Relaxed structures: Pnma LaFeO3(110) on P63/mmc MoSe2(0001)

1 cell of LaFeO3(110) on 6 of MoSe2(0001), with [001] along [1-100]; the film is strained by +3.6% and +3.6% in the plane and −2.2% along its normal. The learned potential PET-MAD placed the film on the substrate, for up to three pairs of terminations. DFT then relaxed up to 6 Å on each side of the interface, with the rest of the substrate held and the rest of the film rigid, and the same atoms of each slab alone.

The interface (16 Fe, 16 La, 24 Mo, 48 O and 48 Se atoms), relaxed in r2SCAN+rVV10:
152
Lattice="0 5.733 0 -9.9299 0 0 0 0 57.6" pbc="T T F"
Se -8.27 0.955 7.235
Se -4.96 0.955 7.235
Se -1.65 0.955 7.235
Se -9.925 3.822 7.235
Se -6.615 3.822 7.235
Se -3.305 3.822 7.235
Mo -9.927 1.91 8.89
Mo -6.617 1.91 8.89
Mo -3.307 1.91 8.89
Mo -8.272 4.777 8.89
Mo -4.962 4.777 8.89
Mo -1.652 4.777 8.89
Se -8.273 0.954 10.539
Se -4.963 0.954 10.539
Se -1.653 0.954 10.539
Se -9.928 3.821 10.539
Se -6.617 3.821 10.539
Se -3.308 3.821 10.539
Se -6.62 1.911 13.823
Se -3.31 1.911 13.823
Se 0 1.911 13.823
Se -8.275 4.777 13.823
Se -4.965 4.777 13.823
Se -1.655 4.777 13.823
Mo -8.275 0.956 15.483
Mo -4.965 0.956 15.483
Mo -1.655 0.956 15.483
Mo -6.62 3.822 15.483
Mo -3.31 3.822 15.483
Mo 0 3.822 15.483
Se -6.62 1.911 17.142
Se -3.31 1.911 17.142
Se 0 1.911 17.142
Se -8.275 4.777 17.142
Se -4.965 4.777 17.142
Se -1.655 4.777 17.142
Se -8.275 0.956 20.386
Se -4.965 0.956 20.386
Se -1.655 0.956 20.386
Se -6.62 3.822 20.386
Se -3.31 3.822 20.386
Se 0 3.822 20.386
Mo -6.62 1.911 22.046
Mo -3.31 1.911 22.046
Mo 0 1.911 22.046
Mo -8.275 4.777 22.046
Mo -4.965 4.777 22.046
Mo -1.655 4.777 22.046
Se -8.275 0.956 23.705
Se -4.965 0.956 23.705
Se -1.655 0.956 23.705
Se -6.62 3.822 23.705
Se -3.31 3.822 23.705
Se 0 3.822 23.705
Se -9.915 1.921 26.965
Se -6.598 1.921 26.968
Se -3.292 1.908 26.958
Se -8.255 4.792 26.962
Se -4.946 4.783 26.954
Se -1.637 4.783 26.954
Mo -8.257 0.968 28.617
Mo -4.939 0.95 28.62
Mo -1.643 0.951 28.618
Mo -9.916 3.84 28.619
Mo -6.595 3.841 28.62
Mo -3.292 3.823 28.608
Se -6.582 1.929 30.267
Se -3.291 1.913 30.28
Se -0.002 1.927 30.265
Se -8.255 4.785 30.269
Se -4.932 4.777 30.279
Se -1.65 4.778 30.278
O -8.309 3.277 33.046
La -8.255 0.98 33.06
O -6.126 5.542 33.099
O -0.392 5.646 33.135
Fe -9.778 3.999 33.955
Fe -5.048 0.84 34.147
O -3.823 2.173 34.621
La -1.669 0.78 34.993
O -6.637 1.486 35.049
La -6.52 3.884 34.993
O -9.54 2.046 35.092
O -1.495 4.075 35.103
O -8.614 5.01 35.135
O -4.32 5.207 35.264
Fe -3.267 3.611 35.972
Fe -8.252 0.927 36.201
O -2.274 2.152 36.958
O -4.97 3.241 37.094
La -0.074 3.67 37.141
O -6.96 5.386 37.209
O -9.843 0.403 37.322
O -7.839 2.48 37.324
La -4.8 0.825 37.38
O -2.611 5.023 37.467
Fe -1.602 0.842 38.342
Fe -6.553 3.714 38.291
O -0.614 2.437 39.133
La -8.274 0.87 39.322
O -3.335 1.267 39.357
O -5.356 4.945 39.411
O -6.095 2.124 39.478
La -3.152 3.741 39.548
O -8.203 4.126 39.489
O -0.947 5.324 39.753
Fe -4.886 0.842 40.545
Fe -9.854 3.711 40.543
O -8.826 2.093 41.335
La -6.628 3.674 41.539
O -1.573 3.293 41.6
O -3.678 5.294 41.611
O -6.439 0.419 41.733
O -4.417 2.474 41.673
La -1.5 0.816 41.766
O -9.161 4.981 41.954
Fe -8.192 0.842 42.757
Fe -3.228 3.708 42.756
O -7.222 2.437 43.557
La -4.953 0.87 43.747
O -0.013 1.267 43.781
O -2.035 4.945 43.835
O -2.773 2.124 43.902
O -4.881 4.126 43.913
La -9.76 3.741 43.972
O -7.555 5.324 44.177
Fe -1.564 0.842 44.969
Fe -6.532 3.711 44.967
O -5.518 2.197 45.859
La -3.326 3.703 45.89
O -0.301 5.341 45.927
O -8.187 3.275 45.964
O -3.169 0.411 46.134
O -1.143 2.512 46.095
La -8.079 0.797 46.181
O -5.846 5.089 46.299
Fe -9.812 3.789 47.079
Fe -4.838 0.795 47.255
O -3.806 2.318 47.991
O -8.572 4.863 48.123
O -6.637 1.182 48.242
O -9.429 2.16 48.181
O -1.463 4.409 48.206
La -1.599 1.068 48.252
La -6.469 3.707 48.257
O -4.271 5.014 48.611
Fe -3.041 3.71 49.071
Fe -8.173 1.289 49.399
O -1.987 2.714 50.153
O -7.657 2.935 50.159
La -9.73 3.933 50.192
O -9.434 0.433 50.39

The strained slab of Pnma LaFeO3(110) alone (16 Fe, 16 La and 48 O atoms), relaxed in r2SCAN+rVV10:
80
Lattice="0 5.733 0 -9.9299 0 0 0 0 30.72" pbc="T T F"
O -8.382 3.247 6.698
La -8.274 0.973 6.785
O -6.144 5.553 6.828
O -0.4 5.66 6.858
Fe -9.792 3.998 7.657
Fe -5.066 0.844 7.875
O -3.844 2.183 8.349
La -1.675 0.77 8.712
La -6.513 3.89 8.727
O -6.665 1.5 8.756
O -9.543 2.036 8.811
O -1.499 4.075 8.823
O -8.607 5.004 8.831
O -4.332 5.213 8.994
Fe -3.274 3.602 9.691
Fe -8.26 0.925 9.917
O -2.277 2.147 10.679
O -4.981 3.235 10.81
La -0.078 3.661 10.854
O -6.961 5.381 10.924
O -9.847 0.39 11.033
O -7.844 2.474 11.046
La -4.795 0.818 11.106
O -2.615 5.014 11.192
Fe -6.553 3.706 12.012
Fe -1.597 0.832 12.06
O -0.604 2.427 12.851
La -8.264 0.86 13.04
O -3.324 1.257 13.075
O -5.346 4.935 13.129
O -6.084 2.114 13.196
O -8.192 4.116 13.207
La -3.141 3.731 13.266
O -0.936 5.314 13.471
Fe -4.875 0.832 14.263
Fe -9.843 3.7 14.261
O -8.816 2.083 15.052
O -1.562 3.283 15.318
La -6.617 3.664 15.256
O -3.667 5.284 15.329
O -4.406 2.464 15.391
O -6.429 0.409 15.45
La -1.49 0.805 15.483
O -9.151 4.971 15.672
Fe -8.181 0.832 16.475
Fe -3.217 3.698 16.474
O -7.212 2.427 17.275
La -4.942 0.86 17.465
O -0.003 1.257 17.499
O -2.763 2.114 17.62
O -4.871 4.116 17.631
O -2.024 4.935 17.553
La -9.75 3.731 17.69
O -7.545 5.314 17.895
Fe -1.554 0.832 18.687
Fe -6.521 3.7 18.685
O -5.508 2.187 19.577
La -3.315 3.693 19.608
O -0.291 5.331 19.645
O -8.176 3.265 19.681
O -1.133 2.502 19.813
O -3.159 0.401 19.852
La -8.068 0.787 19.898
O -5.835 5.079 20.017
Fe -9.802 3.779 20.797
Fe -4.827 0.785 20.973
O -3.796 2.308 21.708
O -8.562 4.853 21.841
O -9.419 2.15 21.899
O -1.453 4.399 21.924
La -1.589 1.058 21.97
O -6.626 1.172 21.96
La -6.458 3.697 21.975
O -4.26 5.004 22.328
Fe -3.031 3.7 22.788
Fe -8.163 1.279 23.116
O -1.977 2.704 23.87
O -7.647 2.925 23.877
La -9.719 3.923 23.91
O -9.423 0.423 24.108

The interface (16 Fe, 16 La, 24 Mo, 48 O and 48 Se atoms), relaxed in r2SCAN+rVV10:
152
Lattice="0 5.733 0 -9.9299 0 0 0 0 57.6" pbc="T T F"
Se -8.27 0.955 7.126
Se -4.96 0.955 7.126
Se -1.65 0.955 7.126
Se -9.925 3.822 7.126
Se -6.615 3.822 7.126
Se -3.305 3.822 7.126
Mo -9.927 1.91 8.78
Mo -6.617 1.91 8.78
Mo -3.307 1.91 8.78
Mo -8.272 4.777 8.78
Mo -4.962 4.777 8.78
Mo -1.652 4.777 8.78
Se -8.273 0.954 10.429
Se -4.963 0.954 10.429
Se -1.653 0.954 10.429
Se -9.928 3.821 10.429
Se -6.617 3.821 10.429
Se -3.308 3.821 10.429
Se -6.62 1.911 13.714
Se -3.31 1.911 13.714
Se 0 1.911 13.714
Se -8.275 4.777 13.714
Se -4.965 4.777 13.714
Se -1.655 4.777 13.714
Mo -8.275 0.956 15.373
Mo -4.965 0.956 15.373
Mo -1.655 0.956 15.373
Mo -6.62 3.822 15.373
Mo -3.31 3.822 15.373
Mo 0 3.822 15.373
Se -6.62 1.911 17.033
Se -3.31 1.911 17.033
Se 0 1.911 17.033
Se -8.275 4.777 17.033
Se -4.965 4.777 17.033
Se -1.655 4.777 17.033
Se -8.275 0.956 20.277
Se -4.965 0.956 20.277
Se -1.655 0.956 20.277
Se -6.62 3.822 20.277
Se -3.31 3.822 20.277
Se 0 3.822 20.277
Mo -6.62 1.911 21.936
Mo -3.31 1.911 21.936
Mo 0 1.911 21.936
Mo -8.275 4.777 21.936
Mo -4.965 4.777 21.936
Mo -1.655 4.777 21.936
Se -8.275 0.956 23.595
Se -4.965 0.956 23.595
Se -1.655 0.956 23.595
Se -6.62 3.822 23.595
Se -3.31 3.822 23.595
Se 0 3.822 23.595
Se -6.592 1.945 26.883
Se -3.282 1.948 26.869
Se -9.883 1.952 26.882
Se -8.234 4.814 26.884
Se -4.94 4.813 26.873
Se -1.613 4.816 26.872
Mo -8.236 0.984 28.547
Mo -4.939 0.987 28.532
Mo -1.617 0.999 28.521
Mo -9.885 3.865 28.541
Mo -6.585 3.854 28.542
Mo -3.28 3.868 28.522
Se -6.582 1.942 30.208
Se -9.888 1.955 30.195
Se -3.289 1.958 30.16
Se -8.232 4.808 30.209
Se -4.928 4.816 30.202
Se -1.624 4.811 30.173
O -9.665 5.597 32.946
La -1.884 0.876 32.962
O -1.86 3.202 33.098
O -4.187 1.688 33.301
Fe -3.561 3.323 34.044
Fe -8.582 0.673 34.156
O -2.548 5.278 34.744
O -7.33 1.864 34.937
La -0.393 3.781 34.883
O -5.11 4.021 35.001
O -0.216 1.331 35.111
La -5.056 0.696 35.194
O -8.099 4.894 35.192
O -2.821 2.352 35.524
Fe -6.833 3.548 35.969
Fe -1.861 0.767 36.259
O -0.846 4.916 36.944
La -8.484 0.737 37.248
O -5.652 2.306 37.191
O -3.541 0.297 37.256
O -8.391 3.145 37.343
O -6.342 5.175 37.296
La -3.52 3.604 37.425
O -1.182 2.006 37.632
Fe -5.182 0.733 38.37
Fe -0.201 3.599 38.35
O -9.171 5.197 39.174
La -6.902 3.629 39.364
O -1.962 4.026 39.398
O -6.83 1.152 39.53
O -3.984 1.972 39.452
O -4.722 4.884 39.519
La -1.779 0.768 39.589
O -9.504 2.351 39.794
Fe -8.481 0.737 40.584
Fe -3.513 3.602 40.586
O -7.453 4.852 41.376
O -0.2 0.32 41.641
La -5.255 0.7 41.579
O -2.305 2.321 41.652
O -3.044 5.234 41.715
O -5.067 3.178 41.773
La -0.128 3.575 41.807
O -7.789 2.008 41.995
Fe -1.855 0.735 42.797
Fe -6.819 3.601 42.798
O -5.85 5.197 43.598
La -3.58 3.629 43.788
O -8.571 4.026 43.822
O -0.662 1.972 43.876
O -1.4 4.884 43.943
La -8.388 0.768 44.013
O -3.509 1.152 43.954
O -6.183 2.351 44.218
Fe -5.159 0.737 45.008
Fe -0.191 3.602 45.01
O -4.196 4.884 45.724
La -1.848 0.748 45.937
O -6.91 0.299 46.042
O -8.988 2.314 46.102
O -1.823 3.2 46.084
La -6.806 3.607 46.125
O -9.626 5.194 46.201
O -4.551 2.068 46.366
Fe -3.523 3.701 47.091
Fe -8.43 0.673 47.372
O -2.585 5.283 47.825
O -7.207 2 48.197
La -0.321 3.53 48.161
O -5.185 4.263 48.21
La -4.92 0.948 48.441
O -0.297 1.131 48.429
O -7.999 4.701 48.423
O -2.944 2.559 48.52
Fe -6.725 3.564 49.173
Fe -1.73 0.322 49.357
O -1.192 4.41 50.088
O -3.358 0.479 50.277
La -3.508 3.748 50.361
O -5.669 2.944 50.49

The strained slab of Pnma LaFeO3(110) alone (16 Fe, 16 La and 48 O atoms), relaxed in r2SCAN+rVV10:
80
Lattice="0 5.733 0 -9.9299 0 0 0 0 30.72" pbc="T T F"
La -1.876 0.886 6.59
O -9.684 5.649 6.569
O -1.858 3.203 6.731
O -4.16 1.674 6.928
Fe -3.56 3.317 7.676
Fe -8.592 0.682 7.796
O -2.533 5.297 8.369
La -0.401 3.791 8.523
O -7.328 1.863 8.582
O -5.107 4.024 8.631
La -5.05 0.699 8.827
O -0.225 1.346 8.752
O -8.111 4.894 8.823
O -2.823 2.363 9.164
Fe -6.837 3.551 9.601
Fe -1.859 0.777 9.893
O -0.847 4.927 10.584
O -5.651 2.312 10.829
O -3.544 0.299 10.884
La -8.48 0.741 10.882
O -6.34 5.178 10.927
O -8.39 3.148 10.978
La -3.52 3.608 11.063
O -1.185 2.014 11.269
Fe -5.179 0.735 12.001
Fe -0.198 3.602 11.984
O -9.163 5.197 12.807
La -6.894 3.629 12.996
O -1.954 4.026 13.03
O -3.976 1.972 13.085
La -1.772 0.768 13.222
O -6.822 1.152 13.162
O -4.714 4.883 13.152
O -9.496 2.35 13.426
Fe -8.473 0.737 14.217
Fe -3.505 3.601 14.218
O -7.446 4.852 15.008
La -5.247 0.7 15.212
O -0.192 0.32 15.273
O -2.297 2.321 15.285
O -3.036 5.234 15.347
O -5.059 3.178 15.406
La -0.12 3.575 15.439
O -7.781 2.007 15.628
Fe -1.847 0.735 16.429
Fe -6.811 3.601 16.43
O -5.842 5.197 17.231
La -3.572 3.629 17.42
O -0.654 1.972 17.509
O -8.563 4.026 17.454
La -8.38 0.768 17.646
O -3.501 1.152 17.587
O -1.393 4.883 17.576
O -6.175 2.35 17.851
Fe -5.152 0.737 18.641
Fe -0.184 3.601 18.643
O -4.188 4.884 19.357
La -1.841 0.748 19.57
O -6.902 0.299 19.675
O -8.98 2.314 19.734
O -1.815 3.2 19.716
La -6.798 3.607 19.757
O -9.618 5.194 19.833
O -4.543 2.068 19.998
Fe -3.515 3.701 20.724
Fe -8.423 0.673 21.004
O -2.577 5.283 21.457
O -7.199 2 21.829
La -0.313 3.53 21.793
O -5.177 4.263 21.843
La -4.912 0.948 22.074
O -0.289 1.131 22.061
O -7.991 4.701 22.055
O -2.936 2.559 22.152
Fe -6.717 3.564 22.805
Fe -1.723 0.322 22.989
O -1.184 4.41 23.721
O -3.35 0.479 23.91
La -3.5 3.748 23.994
O -5.661 2.944 24.122

The interface (16 Fe, 16 La, 24 Mo, 48 O and 48 Se atoms), relaxed in r2SCAN+rVV10:
152
Lattice="0 5.733 0 -9.9299 0 0 0 0 56" pbc="T T F"
Se -8.27 0.955 6.517
Se -4.96 0.955 6.517
Se -1.65 0.955 6.517
Se -9.925 3.822 6.517
Se -6.615 3.822 6.517
Se -3.305 3.822 6.517
Mo -9.927 1.91 8.171
Mo -6.617 1.91 8.171
Mo -3.307 1.91 8.171
Mo -8.272 4.777 8.171
Mo -4.962 4.777 8.171
Mo -1.652 4.777 8.171
Se -8.273 0.954 9.82
Se -4.963 0.954 9.82
Se -1.653 0.954 9.82
Se -9.928 3.821 9.82
Se -6.617 3.821 9.82
Se -3.308 3.821 9.82
Se -6.62 1.911 13.105
Se -3.31 1.911 13.105
Se 0 1.911 13.105
Se -8.275 4.777 13.105
Se -4.965 4.777 13.105
Se -1.655 4.777 13.105
Mo -8.275 0.956 14.765
Mo -4.965 0.956 14.765
Mo -1.655 0.956 14.765
Mo -6.62 3.822 14.765
Mo -3.31 3.822 14.765
Mo 0 3.822 14.765
Se -6.62 1.911 16.424
Se -3.31 1.911 16.424
Se 0 1.911 16.424
Se -8.275 4.777 16.424
Se -4.965 4.777 16.424
Se -1.655 4.777 16.424
Se -8.275 0.956 19.668
Se -4.965 0.956 19.668
Se -1.655 0.956 19.668
Se -6.62 3.822 19.668
Se -3.31 3.822 19.668
Se 0 3.822 19.668
Mo -6.62 1.911 21.327
Mo -3.31 1.911 21.327
Mo 0 1.911 21.327
Mo -8.275 4.777 21.327
Mo -4.965 4.777 21.327
Mo -1.655 4.777 21.327
Se -8.275 0.956 22.987
Se -4.965 0.956 22.987
Se -1.655 0.956 22.987
Se -6.62 3.822 22.987
Se -3.31 3.822 22.987
Se 0 3.822 22.987
Se -6.621 1.911 26.22
Se -3.316 1.911 26.241
Se -0.026 1.909 26.222
Se -8.294 4.777 26.216
Se -4.962 4.783 26.234
Se -1.678 4.776 26.236
Mo -1.666 0.95 27.897
Mo -8.292 0.967 27.866
Mo -4.969 0.96 27.895
Mo -6.627 3.827 27.867
Mo -3.319 3.816 27.903
Mo -0.025 3.815 27.88
Se -6.64 1.907 29.52
Se -8.303 4.79 29.492
Se -3.315 1.904 29.563
Se -0.006 1.913 29.553
Se -4.977 4.782 29.552
Se -1.662 4.77 29.562
O -4.944 2.564 32.331
La -7.056 3.682 32.29
O -7.122 0.311 32.374
O -9.442 4.394 32.413
Fe -8.851 0.315 33.153
Fe -3.876 3.562 33.431
O -2.635 4.834 33.991
La -5.559 0.949 34.218
O -0.358 1.125 34.179
O -7.606 2.339 34.157
La -0.422 3.518 34.339
O -5.468 4.281 34.268
O -3.243 2.155 34.543
O -8.241 5.037 34.644
Fe -2.149 0.603 35.201
Fe -7.038 3.714 35.479
O -1.033 4.976 36.221
O -3.723 0.254 36.439
O -5.818 2.373 36.398
La -8.831 0.764 36.458
O -8.646 3.189 36.604
La -3.608 3.573 36.632
O -1.399 2.103 36.696
O -6.596 5.235 36.65
Fe -5.343 0.73 37.554
Fe -0.42 3.643 37.618
O -9.361 5.224 38.406
La -7.091 3.657 38.595
O -2.152 4.054 38.629
O -4.173 1.999 38.683
La -1.969 0.795 38.821
O -7.02 1.18 38.761
O -4.911 4.911 38.751
O -9.694 2.378 39.025
Fe -8.67 0.765 39.816
Fe -3.702 3.629 39.817
O -7.643 4.88 40.607
La -5.445 0.728 40.811
O -0.39 0.347 40.872
O -2.495 2.349 40.884
O -3.234 5.261 40.946
O -5.256 3.206 41.005
La -0.317 3.603 41.038
O -7.978 2.035 41.227
Fe -2.045 0.762 42.028
Fe -7.008 3.629 42.029
O -6.039 5.224 42.83
La -3.77 3.657 43.019
O -0.852 1.999 43.108
O -8.76 4.054 43.053
La -8.577 0.795 43.245
O -3.698 1.18 43.185
O -1.59 4.911 43.175
O -6.372 2.378 43.45
Fe -5.349 0.765 44.24
Fe -0.381 3.629 44.242
O -7.006 0.373 45.247
La -2.146 0.715 45.174
O -9.088 2.39 45.155
O -4.369 5.015 45.173
O -2.047 3.147 45.313
La -6.848 3.646 45.395
O -9.852 5.261 45.407
O -4.722 2.187 45.601
Fe -8.659 0.911 46.339
Fe -3.545 3.478 46.571
O -7.482 2.233 47.184
O -2.496 4.975 47.275
La -5.348 0.662 47.478
O -0.281 1.493 47.536
La -0.137 3.867 47.606
O -8.13 5.32 47.626
O -5.423 3.995 47.731
O -3.121 1.913 47.77
Fe -1.852 0.7 48.327
Fe -6.777 3.136 48.71
O -6.261 1.456 49.43
La -8.605 0.86 49.499
O -8.445 3.318 49.51
O -0.801 5.529 49.495

The strained slab of Pnma LaFeO3(110) alone (16 Fe, 16 La and 48 O atoms), relaxed in r2SCAN+rVV10:
80
Lattice="0 5.733 0 -9.9299 0 0 0 0 30.24" pbc="T T F"
O -4.966 2.606 6.517
La -7.056 3.697 6.477
O -7.103 0.304 6.567
O -9.396 4.399 6.61
Fe -8.833 0.327 7.359
Fe -3.883 3.561 7.638
O -2.63 4.817 8.22
O -7.608 2.359 8.331
La -5.566 0.956 8.415
O -0.347 1.132 8.383
La -0.395 3.526 8.543
O -5.475 4.289 8.469
O -3.272 2.137 8.739
O -8.226 5.056 8.852
Fe -2.149 0.603 9.408
Fe -7.03 3.719 9.676
O -1.019 4.983 10.428
O -5.823 2.367 10.593
O -3.714 0.249 10.653
La -8.827 0.764 10.667
O -8.648 3.187 10.792
La -3.602 3.568 10.829
O -1.405 2.106 10.889
O -6.591 5.228 10.858
Fe -5.334 0.723 11.754
Fe -0.415 3.642 11.817
O -9.351 5.218 12.603
La -7.081 3.651 12.792
O -2.142 4.048 12.826
O -4.163 1.993 12.88
O -4.901 4.905 12.948
La -1.959 0.789 13.018
O -7.009 1.174 12.958
O -9.684 2.372 13.222
Fe -8.66 0.758 14.013
Fe -3.692 3.623 14.014
O -7.633 4.874 14.804
La -5.434 0.722 15.008
O -0.379 0.341 15.069
O -2.484 2.342 15.081
O -3.224 5.255 15.143
O -5.246 3.2 15.202
La -0.307 3.596 15.235
O -7.968 2.029 15.424
Fe -2.034 0.756 16.225
Fe -6.998 3.622 16.226
O -6.029 5.218 17.027
La -3.76 3.651 17.216
O -0.842 1.993 17.305
O -8.75 4.048 17.25
La -8.567 0.789 17.442
O -3.688 1.174 17.382
O -1.58 4.905 17.372
O -6.362 2.372 17.647
Fe -5.339 0.758 18.437
Fe -0.371 3.623 18.439
O -6.996 0.367 19.444
La -2.136 0.709 19.372
O -9.078 2.384 19.352
O -4.359 5.009 19.37
O -2.037 3.141 19.51
La -6.838 3.639 19.592
O -9.841 5.255 19.604
O -4.712 2.18 19.798
Fe -8.649 0.904 20.536
Fe -3.534 3.471 20.768
O -7.472 2.227 21.381
O -2.486 4.969 21.472
La -5.338 0.656 21.675
O -0.271 1.487 21.733
La -0.126 3.861 21.803
O -8.12 5.314 21.823
O -5.413 3.989 21.928
O -3.111 1.907 21.967
Fe -1.842 0.694 22.524
Fe -6.767 3.13 22.907
O -6.251 1.45 23.627
La -8.595 0.854 23.696
O -8.435 3.312 23.707
O -0.791 5.522 23.692
